Relaxed structures from a DFT study of the Si vacancy at the Si core of the Frank partial of vacancy type in SiC (P63mc)

They can include metastable forms and reference structures, such as a clean host or a free molecule. Learned potentials proposed many of the starting structures, and made any amorphous part.

The defect in the dipole's cell (C360Si359, charge +2), relaxed in r2SCAN:
719
Lattice="15.9459 -19.0004 0.0069 16.0182 19.0004 0.1043 0 0 12.3107" pbc="T T T"
Si 21.265 -10.88 0.045
C 15.934 -9.076 0.031
Si 19.471 -8.433 0.048
C 14.192 -6.493 0.05
C 21.253 -8.985 0.054
Si 24.792 -8.032 0.068
C 19.479 -6.543 0.071
C 24.79 -6.144 0.071
Si 15.976 -5.933 0.067
Si 21.229 -5.863 0.07
C 16.026 -4.06 0.101
C 21.252 -3.996 0.093
C 10.708 -3.71 0.066
Si 17.785 -3.441 0.106
Si 12.545 -3.338 0.101
C 17.862 -1.563 0.142
Si 21.308 -0.926 0.138
C 8.99 2.868 0.119
C 19.479 3.428 0.14
Si 21.229 4.009 0.101
Si 16.024 4.064 0.146
C 10.689 5.611 0.115
Si 7.119 5.75 0.066
C 16.009 5.935 0.119
C 21.272 5.852 0.1
Si 12.455 6.381 0.117
Si 17.766 6.579 0.109
C 7.127 7.662 0.064
C 12.465 8.263 0.095
C 17.768 8.468 0.089
Si 10.657 8.688 0.086
Si 15.99 9.084 0.089
C 10.658 10.58 0.067
C 12.689 -1.511 0.182
Si 10.978 -0.869 0.232
Si 16.119 -0.935 0.154
C 16.122 0.932 0.184
C 21.216 0.908 0.224
Si 14.381 1.554 0.203
Si 19.467 1.568 0.172
C 14.291 3.414 0.159
Si 10.732 3.75 0.152
C 11.044 0.92 0.291
Si 9.223 1.026 0.397
Si 6.36 0.232 1.223
C 4.497 -0.355 1.346
C 7.999 -3.319 1.406
C 2.632 -2.9 1.446
Si 4.463 -2.304 1.419
Si 0.805 0.328 1.428
C 25.25 0.388 1.372
C 16.79 -16.75 1.472
C 18.621 -14.197 1.52
C 13.232 -14.046 1.503
Si 15.035 -13.489 1.515
Si 20.41 -13.514 1.548
C 15.039 -11.573 1.543
C 9.723 -11.124 1.519
Si 13.281 -10.833 1.537
C 7.944 -8.396 1.502
Si 11.511 -8.154 1.539
C 6.165 -5.677 1.477
Si 7.97 -5.226 1.462
C 30.906 -0.302 1.544
Si 27.202 0.51 1.496
C 6.353 2.289 1.479
Si 2.673 2.881 1.47
C 20.402 -11.582 1.574
Si 18.607 -10.995 1.562
C 18.597 -9.094 1.58
C 13.262 -8.94 1.556
C 23.923 -8.736 1.601
Si 16.827 -8.458 1.576
Si 22.12 -8.292 1.596
C 16.841 -6.568 1.602
C 22.125 -6.407 1.61
C 11.517 -6.272 1.556
Si 18.604 -5.939 1.612
Si 13.335 -5.836 1.59
Si 23.863 -5.668 1.601
C 18.642 -4.062 1.639
C 13.394 -3.985 1.635
C 23.859 -3.769 1.6
Si 15.175 -3.42 1.646
Si 20.389 -3.412 1.64
Si 9.816 -3.012 1.608
Si 25.53 -3.028 1.591
C 29.115 -2.92 1.571
C 27.378 2.503 1.568
Si 29.205 3.024 1.579
Si 8.039 3.311 1.631
Si 23.881 3.737 1.571
C 8.031 5.224 1.617
C 23.925 5.59 1.599
Si 25.745 5.978 1.599
Si 9.776 6.102 1.645
Si 20.411 6.512 1.639
C 9.795 7.991 1.627
Si 7.98 8.379 1.605
C 15.121 8.43 1.632
C 20.418 8.389 1.621
Si 23.994 8.716 1.61
Si 13.327 8.948 1.63
Si 18.655 9.081 1.624
C 13.317 10.852 1.608
C 18.643 10.977 1.606
Si 11.511 11.305 1.603
Si 22.203 11.414 1.602
Si 16.86 11.637 1.604
C 11.494 13.236 1.591
C 16.844 13.559 1.585
Si 13.228 14.1 1.584
Si 18.644 14.176 1.577
Si 14.988 16.761 1.559
C 15.272 -1.553 1.692
C 20.473 -1.543 1.68
Si 13.542 -0.915 1.719
Si 18.708 -0.942 1.686
C 18.695 0.932 1.734
Si 16.942 1.568 1.724
Si 21.823 1.6 1.749
C 11.679 3.325 1.703
C 16.893 3.443 1.689
C 22.068 3.358 1.665
Si 13.406 3.995 1.693
Si 18.63 4.07 1.679
C 13.37 5.848 1.66
C 18.639 5.936 1.653
Si 15.122 6.543 1.655
C 9.949 -1.179 1.799
C 13.567 0.928 1.752
Si 11.825 1.51 1.805
C 8.765 -0.068 2.045
C 7.284 -0.559 2.611
Si 7.183 -2.51 2.9
Si 3.575 0.308 2.918
Si 24.828 1.14 2.942
C 14.053 -16.691 3.011
Si 15.888 -16.094 3.017
C 15.917 -14.172 3.049
Si 12.379 -13.318 3.047
Si 8.845 -7.854 3.04
C 8.831 -5.955 3.019
Si 5.315 -4.947 3.008
C 5.348 -3.003 2.968
C 1.727 -0.322 2.957
C 3.592 2.24 3
Si 5.409 2.911 3.027
Si 17.718 -13.553 3.063
C 17.717 -11.635 3.093
C 12.371 -11.405 3.071
Si 15.942 -10.97 3.087
Si 21.265 -10.88 3.12
Si 10.631 -10.581 3.06
C 15.934 -9.075 3.108
C 21.253 -8.985 3.127
C 10.596 -8.69 3.07
Si 14.175 -8.371 3.1
Si 19.47 -8.434 3.125
Si 24.792 -8.032 3.136
C 14.193 -6.492 3.126
C 19.479 -6.544 3.147
C 24.791 -6.143 3.131
Si 15.977 -5.933 3.144
Si 10.659 -5.575 3.094
Si 26.511 -5.273 3.131
C 10.707 -3.71 3.143
C 26.478 -3.256 3.122
Si 28.189 -2.301 3.107
C 28.087 -0.267 3.06
Si 29.991 0.364 3.082
C 24.646 2.965 3.106
Si 26.568 3.289 3.119
C 5.386 4.876 3.079
C 26.579 5.205 3.14
Si 7.119 5.75 3.143
Si 23.079 6.316 3.142
C 7.127 7.662 3.142
C 23.079 8.189 3.146
C 10.658 10.58 3.142
C 21.305 10.843 3.143
C 15.974 10.987 3.147
Si 14.177 11.559 3.143
Si 19.54 11.588 3.141
C 14.149 13.503 3.124
C 19.53 13.507 3.121
Si 15.936 14.192 3.12
C 15.909 16.121 3.1
Si 17.738 16.754 3.087
Si 21.229 -5.865 3.156
C 16.026 -4.06 3.179
C 21.252 -4 3.171
Si 17.785 -3.441 3.184
Si 12.545 -3.338 3.179
Si 22.978 -3.304 3.176
C 17.863 -1.563 3.222
Si 16.12 -0.936 3.233
Si 21.32 -0.927 3.226
C 8.99 2.868 3.196
C 14.293 3.414 3.236
C 19.491 3.429 3.225
Si 10.732 3.75 3.229
Si 21.241 4.004 3.242
Si 16.026 4.064 3.226
C 10.688 5.611 3.192
C 21.278 5.847 3.18
C 16.009 5.935 3.197
Si 12.455 6.381 3.194
Si 17.766 6.578 3.19
C 12.465 8.264 3.173
C 17.768 8.467 3.167
Si 10.657 8.688 3.164
Si 21.323 8.955 3.155
Si 15.99 9.084 3.167
C 12.688 -1.512 3.26
C 23.043 -1.471 3.324
Si 10.977 -0.869 3.309
C 16.125 0.931 3.263
C 21.364 0.917 3.335
Si 14.383 1.554 3.28
Si 19.52 1.574 3.28
C 11.043 0.92 3.368
Si 9.222 1.026 3.474
Si 6.359 0.232 4.3
C 4.497 -0.355 4.424
C 16.791 -16.75 4.55
Si 7.97 -5.226 4.54
C 7.998 -3.319 4.484
C 2.632 -2.9 4.524
Si 4.462 -2.304 4.496
Si 0.805 0.328 4.507
C 25.362 0.407 4.532
Si 2.673 2.881 4.548
C 18.621 -14.197 4.598
C 13.235 -14.044 4.581
Si 15.037 -13.488 4.591
Si 20.41 -13.514 4.625
C 15.04 -11.572 4.62
C 9.728 -11.115 4.598
Si 18.608 -10.995 4.639
Si 13.283 -10.83 4.614
C 13.262 -8.939 4.63
C 7.944 -8.395 4.579
Si 11.511 -8.154 4.615
C 11.517 -6.271 4.633
C 6.165 -5.676 4.554
C 29.115 -2.925 4.648
C 30.908 -0.303 4.624
Si 27.273 0.512 4.613
C 6.352 2.289 4.557
Si 14.987 16.759 4.637
C 20.403 -11.582 4.65
C 18.598 -9.094 4.658
C 23.925 -8.736 4.677
Si 16.827 -8.458 4.654
Si 22.116 -8.304 4.675
C 16.842 -6.568 4.679
C 22.117 -6.433 4.688
Si 18.605 -5.939 4.69
Si 13.335 -5.836 4.667
Si 23.863 -5.718 4.689
C 18.643 -4.062 4.716
C 13.394 -3.986 4.713
C 23.855 -3.901 4.69
Si 15.175 -3.42 4.724
Si 20.388 -3.406 4.719
Si 9.816 -3.012 4.686
Si 25.495 -2.984 4.696
Si 24.255 -1.114 4.66
C 27.383 2.505 4.655
Si 29.208 3.027 4.661
Si 8.039 3.311 4.709
Si 23.876 3.775 4.676
C 8.031 5.224 4.694
C 23.935 5.62 4.666
C 13.371 5.847 4.737
C 18.641 5.934 4.731
Si 25.752 5.99 4.688
Si 9.776 6.102 4.722
Si 15.122 6.543 4.733
Si 20.413 6.512 4.722
C 9.797 7.989 4.705
Si 7.982 8.379 4.682
C 15.122 8.43 4.71
C 20.419 8.389 4.698
Si 23.995 8.718 4.687
Si 13.327 8.948 4.708
Si 18.655 9.081 4.701
C 13.317 10.853 4.685
C 18.643 10.977 4.684
Si 11.509 11.306 4.678
Si 22.203 11.414 4.68
Si 16.86 11.637 4.682
C 11.492 13.241 4.661
C 16.843 13.559 4.662
Si 13.226 14.098 4.659
Si 18.643 14.176 4.655
C 15.272 -1.554 4.77
C 20.466 -1.537 4.764
Si 13.543 -0.916 4.797
Si 18.711 -0.944 4.767
C 13.567 0.928 4.828
C 18.717 0.926 4.808
Si 16.958 1.568 4.795
C 11.679 3.325 4.78
C 16.896 3.442 4.766
C 22.091 3.351 4.768
Si 13.407 3.995 4.77
Si 18.634 4.065 4.768
C 9.949 -1.179 4.877
Si 11.826 1.51 4.882
Si 22.206 1.516 4.962
C 8.764 -0.068 5.123
C 7.284 -0.559 5.689
C 5.348 -3.003 6.046
Si 7.182 -2.51 5.978
C 1.727 -0.323 6.036
Si 3.575 0.308 5.996
Si 24.512 1.269 5.961
C 14.052 -16.693 6.09
Si 15.887 -16.095 6.096
C 15.917 -14.172 6.126
Si 17.718 -13.554 6.14
Si 12.388 -13.3 6.126
C 12.383 -11.39 6.15
Si 10.637 -10.575 6.139
C 10.598 -8.685 6.148
Si 8.846 -7.853 6.118
C 8.831 -5.954 6.096
Si 5.315 -4.947 6.086
C 3.592 2.24 6.078
Si 5.409 2.911 6.105
C 17.718 -11.635 6.171
Si 15.942 -10.97 6.165
Si 21.264 -10.883 6.199
C 15.934 -9.075 6.185
C 21.252 -8.992 6.207
Si 14.175 -8.371 6.177
Si 19.471 -8.434 6.203
Si 24.799 -8.042 6.221
C 14.192 -6.492 6.203
C 19.479 -6.544 6.225
C 24.804 -6.169 6.22
Si 15.977 -5.933 6.222
Si 21.232 -5.866 6.23
Si 10.659 -5.575 6.172
Si 26.523 -5.266 6.221
C 21.253 -3.995 6.248
C 10.707 -3.71 6.221
Si 22.992 -3.322 6.225
C 26.504 -3.333 6.214
Si 28.178 -2.333 6.191
C 23.158 -1.422 6.213
C 28.102 -0.276 6.153
Si 29.993 0.357 6.169
C 24.71 3.084 6.188
Si 26.56 3.323 6.204
C 5.386 4.876 6.157
C 26.606 5.239 6.218
Si 7.119 5.75 6.221
Si 23.076 6.322 6.221
C 7.128 7.661 6.219
C 23.078 8.194 6.224
C 17.768 8.467 6.244
Si 10.661 8.685 6.241
Si 21.323 8.956 6.233
Si 15.991 9.083 6.245
C 10.665 10.572 6.22
C 21.305 10.844 6.221
C 15.975 10.986 6.224
Si 14.176 11.558 6.221
Si 19.54 11.588 6.219
C 14.147 13.5 6.202
C 19.53 13.507 6.198
Si 15.934 14.191 6.198
C 15.909 16.12 6.178
Si 17.736 16.753 6.165
C 16.026 -4.061 6.256
Si 17.786 -3.44 6.262
Si 12.544 -3.338 6.256
C 17.863 -1.564 6.3
C 12.688 -1.512 6.337
Si 16.122 -0.936 6.31
Si 21.355 -0.917 6.303
C 16.131 0.931 6.333
C 8.99 2.868 6.273
C 14.293 3.413 6.312
C 19.492 3.422 6.304
Si 10.732 3.75 6.306
Si 21.245 3.992 6.304
Si 16.027 4.062 6.303
C 10.689 5.61 6.269
C 21.277 5.847 6.259
C 16.01 5.934 6.274
Si 12.456 6.38 6.272
Si 17.767 6.577 6.268
C 12.469 8.26 6.251
Si 10.977 -0.869 6.386
C 11.042 0.92 6.445
C 21.281 0.913 6.433
Si 14.388 1.553 6.354
Si 19.544 1.555 6.367
Si 9.222 1.026 6.552
Si 6.359 0.232 7.378
C 4.497 -0.355 7.502
C 25.274 0.452 7.536
C 16.79 -16.751 7.628
C 6.165 -5.676 7.632
Si 7.97 -5.225 7.618
C 7.999 -3.319 7.562
C 2.631 -2.9 7.602
Si 4.462 -2.304 7.574
Si 0.805 0.327 7.587
C 6.352 2.289 7.635
Si 2.673 2.881 7.626
C 18.621 -14.198 7.676
C 13.237 -14.041 7.659
Si 15.037 -13.488 7.67
Si 20.409 -13.515 7.703
C 15.042 -11.571 7.698
C 20.402 -11.584 7.729
C 9.731 -11.106 7.675
Si 18.608 -10.995 7.717
Si 13.287 -10.825 7.693
C 18.597 -9.094 7.736
C 13.264 -8.935 7.71
Si 16.827 -8.458 7.732
C 7.944 -8.393 7.657
Si 11.512 -8.152 7.694
C 11.517 -6.27 7.711
Si 13.335 -5.835 7.745
C 29.119 -2.932 7.731
Si 24.237 -1.107 7.714
C 30.91 -0.305 7.705
Si 27.208 0.53 7.658
C 27.376 2.515 7.729
Si 29.2 3.027 7.738
Si 23.882 3.797 7.745
C 23.936 5.639 7.748
C 11.5 13.219 7.749
C 16.842 13.559 7.741
Si 13.224 14.091 7.741
Si 18.642 14.176 7.733
Si 14.985 16.757 7.717
C 23.925 -8.743 7.757
Si 22.117 -8.306 7.751
C 16.841 -6.568 7.757
C 22.118 -6.434 7.765
Si 18.605 -5.939 7.767
Si 23.865 -5.715 7.759
C 18.643 -4.063 7.794
C 13.394 -3.985 7.79
C 23.849 -3.893 7.758
Si 15.175 -3.42 7.8
Si 20.39 -3.406 7.794
Si 9.816 -3.012 7.763
Si 25.502 -2.977 7.754
C 15.27 -1.554 7.845
C 20.485 -1.545 7.83
Si 18.722 -0.939 7.839
Si 8.039 3.311 7.787
C 16.893 3.441 7.844
C 22.095 3.353 7.839
Si 13.406 3.994 7.847
Si 18.635 4.061 7.838
C 8.031 5.224 7.773
C 13.371 5.846 7.815
C 18.64 5.934 7.808
Si 25.758 6 7.762
Si 9.777 6.101 7.8
Si 15.122 6.542 7.809
Si 20.414 6.511 7.796
C 9.798 7.989 7.783
Si 7.982 8.376 7.761
C 15.123 8.427 7.787
C 20.418 8.39 7.776
Si 23.996 8.719 7.765
Si 13.33 8.946 7.785
Si 18.655 9.082 7.779
C 13.321 10.847 7.764
C 18.642 10.978 7.761
Si 11.514 11.301 7.759
Si 22.203 11.415 7.757
Si 16.859 11.637 7.76
Si 13.542 -0.915 7.873
C 13.567 0.928 7.902
C 18.693 0.927 7.886
Si 16.953 1.565 7.874
C 11.678 3.325 7.857
C 9.949 -1.179 7.955
Si 11.826 1.51 7.957
Si 22.169 1.509 8.021
C 8.765 -0.068 8.2
C 7.284 -0.559 8.766
Si 24.486 1.27 9.016
C 5.348 -3.003 9.124
Si 7.183 -2.51 9.056
C 1.727 -0.323 9.114
Si 3.575 0.308 9.075
C 14.048 -16.693 9.166
Si 15.884 -16.095 9.173
C 15.916 -14.172 9.205
Si 17.717 -13.554 9.219
Si 12.386 -13.3 9.202
C 17.718 -11.635 9.249
C 12.383 -11.39 9.226
Si 15.943 -10.97 9.243
Si 10.638 -10.574 9.217
C 10.598 -8.684 9.227
Si 8.846 -7.853 9.197
C 8.831 -5.954 9.175
Si 5.315 -4.947 9.163
C 28.073 -0.272 9.211
Si 29.978 0.358 9.238
C 3.592 2.24 9.156
Si 5.409 2.911 9.183
C 5.386 4.876 9.235
Si 17.736 16.753 9.243
Si 21.264 -10.883 9.277
C 15.934 -9.075 9.264
C 21.252 -8.992 9.285
Si 14.175 -8.37 9.257
Si 19.471 -8.435 9.281
Si 24.799 -8.04 9.297
C 14.192 -6.491 9.282
C 19.479 -6.544 9.303
C 24.803 -6.167 9.296
Si 15.976 -5.933 9.299
Si 21.231 -5.867 9.305
Si 10.659 -5.575 9.25
Si 26.521 -5.264 9.29
C 16.026 -4.061 9.334
C 21.251 -3.998 9.325
C 10.708 -3.71 9.299
Si 17.785 -3.441 9.337
Si 12.545 -3.338 9.334
Si 22.988 -3.319 9.291
C 26.5 -3.333 9.288
Si 28.169 -2.328 9.262
C 23.149 -1.422 9.263
C 24.703 3.085 9.261
Si 26.552 3.321 9.275
C 26.604 5.239 9.294
C 10.689 5.61 9.348
Si 7.119 5.75 9.299
C 21.276 5.847 9.336
Si 23.076 6.324 9.299
Si 12.456 6.379 9.349
Si 17.766 6.578 9.342
C 7.128 7.66 9.298
C 23.078 8.196 9.304
C 12.469 8.26 9.328
C 17.768 8.467 9.321
Si 10.661 8.686 9.32
Si 21.323 8.957 9.31
Si 15.991 9.084 9.322
C 10.665 10.572 9.301
C 21.305 10.845 9.299
C 15.974 10.986 9.303
Si 14.176 11.558 9.299
Si 19.54 11.589 9.297
C 14.148 13.5 9.284
C 19.53 13.508 9.276
Si 15.934 14.191 9.277
C 15.909 16.12 9.258
C 17.861 -1.566 9.369
C 12.689 -1.511 9.415
Si 16.119 -0.936 9.384
Si 21.349 -0.919 9.374
C 16.117 0.93 9.41
Si 14.38 1.553 9.431
Si 19.528 1.553 9.431
C 8.99 2.868 9.351
C 14.29 3.413 9.39
C 19.489 3.422 9.38
Si 10.732 3.749 9.384
Si 21.245 3.991 9.367
Si 16.023 4.063 9.377
C 16.008 5.935 9.352
Si 10.978 -0.869 9.464
C 11.044 0.92 9.522
C 21.261 0.91 9.51
Si 9.223 1.026 9.629
Si 6.36 0.232 10.456
C 7.999 -3.319 10.639
C 4.498 -0.355 10.579
C 25.277 0.448 10.593
C 16.789 -16.751 10.705
C 13.234 -14.043 10.736
Si 15.035 -13.488 10.748
C 7.944 -8.395 10.736
C 6.165 -5.676 10.71
Si 7.97 -5.225 10.696
C 2.632 -2.9 10.68
Si 4.462 -2.304 10.652
Si 0.802 0.328 10.662
Si 27.201 0.529 10.723
C 6.353 2.289 10.712
Si 2.672 2.881 10.703
C 18.621 -14.197 10.754
Si 20.409 -13.515 10.781
C 15.041 -11.572 10.776
C 20.402 -11.582 10.808
C 9.729 -11.111 10.752
Si 18.608 -10.995 10.795
Si 13.285 -10.827 10.77
C 18.597 -9.094 10.814
C 13.263 -8.936 10.789
C 23.925 -8.736 10.837
Si 16.827 -8.459 10.81
Si 22.115 -8.303 10.828
Si 11.511 -8.153 10.773
C 16.841 -6.568 10.835
C 22.116 -6.432 10.843
C 11.517 -6.271 10.79
Si 18.604 -5.94 10.845
Si 13.335 -5.835 10.824
Si 23.86 -5.712 10.828
C 23.85 -3.894 10.828
Si 9.816 -3.012 10.841
Si 25.486 -2.97 10.808
C 29.113 -2.924 10.809
Si 24.237 -1.096 10.77
C 30.901 -0.304 10.779
C 27.372 2.511 10.803
Si 29.197 3.025 10.813
Si 23.882 3.781 10.818
C 23.934 5.627 10.829
Si 25.755 5.994 10.836
Si 7.982 8.379 10.839
Si 23.995 8.717 10.844
C 13.317 10.853 10.842
C 18.642 10.978 10.839
Si 11.509 11.306 10.839
Si 22.203 11.414 10.835
Si 16.86 11.637 10.837
C 11.492 13.24 10.833
C 16.844 13.559 10.818
Si 13.225 14.099 10.82
Si 18.643 14.176 10.811
Si 14.983 16.76 10.793
C 18.64 -4.065 10.872
C 13.394 -3.985 10.868
Si 15.176 -3.42 10.878
Si 20.385 -3.41 10.869
C 15.272 -1.553 10.924
C 20.46 -1.548 10.898
Si 18.703 -0.943 10.911
Si 16.933 1.568 10.947
Si 8.04 3.311 10.864
C 11.678 3.325 10.936
C 22.091 3.35 10.91
C 16.887 3.442 10.919
Si 13.406 3.995 10.925
Si 18.626 4.067 10.904
C 8.031 5.224 10.851
C 13.37 5.847 10.894
C 18.638 5.937 10.884
Si 9.776 6.102 10.878
Si 15.121 6.543 10.887
Si 20.41 6.515 10.867
C 9.797 7.989 10.861
C 15.122 8.43 10.866
C 20.418 8.391 10.853
Si 13.327 8.948 10.863
Si 18.655 9.082 10.856
C 9.95 -1.179 11.032
Si 13.543 -0.915 10.952
C 13.567 0.928 10.983
C 18.669 0.924 10.951
Si 11.825 1.51 11.037
Si 22.175 1.505 11.061
C 8.765 -0.068 11.278
C 7.285 -0.559 11.844
Si 7.183 -2.51 12.133
Si 24.499 1.196 12.104
C 14.049 -16.691 12.242
Si 15.885 -16.094 12.249
Si 5.315 -4.947 12.241
C 5.348 -3.003 12.201
C 23.037 -1.447 12.174
C 1.726 -0.322 12.19
Si 3.575 0.308 12.151
C 3.592 2.24 12.233
C 15.916 -14.172 12.282
Si 17.717 -13.554 12.296
Si 12.38 -13.308 12.278
C 17.717 -11.635 12.327
C 12.378 -11.396 12.304
Si 15.941 -10.971 12.321
Si 10.634 -10.58 12.295
C 10.597 -8.689 12.306
Si 14.175 -8.371 12.335
Si 8.846 -7.854 12.274
C 8.831 -5.955 12.253
Si 10.659 -5.575 12.328
Si 22.976 -3.288 12.341
Si 28.183 -2.3 12.34
C 28.069 -0.268 12.286
Si 29.982 0.365 12.316
Si 5.409 2.911 12.26
C 24.691 3.036 12.339
Si 26.546 3.302 12.349
C 5.386 4.876 12.313
C 15.909 16.121 12.333
Si 17.737 16.754 12.32
Si 26.509 -5.272 12.375
C 26.475 -3.257 12.371
C 26.595 5.223 12.371
Si 23.077 6.313 12.376
C 23.079 8.187 12.383
Si 21.323 8.954 12.389
C 21.305 10.843 12.377
C 15.974 10.987 12.38
Si 14.177 11.559 12.377
Si 19.54 11.588 12.374
C 14.149 13.503 12.36
C 19.531 13.507 12.354
Si 15.936 14.192 12.354
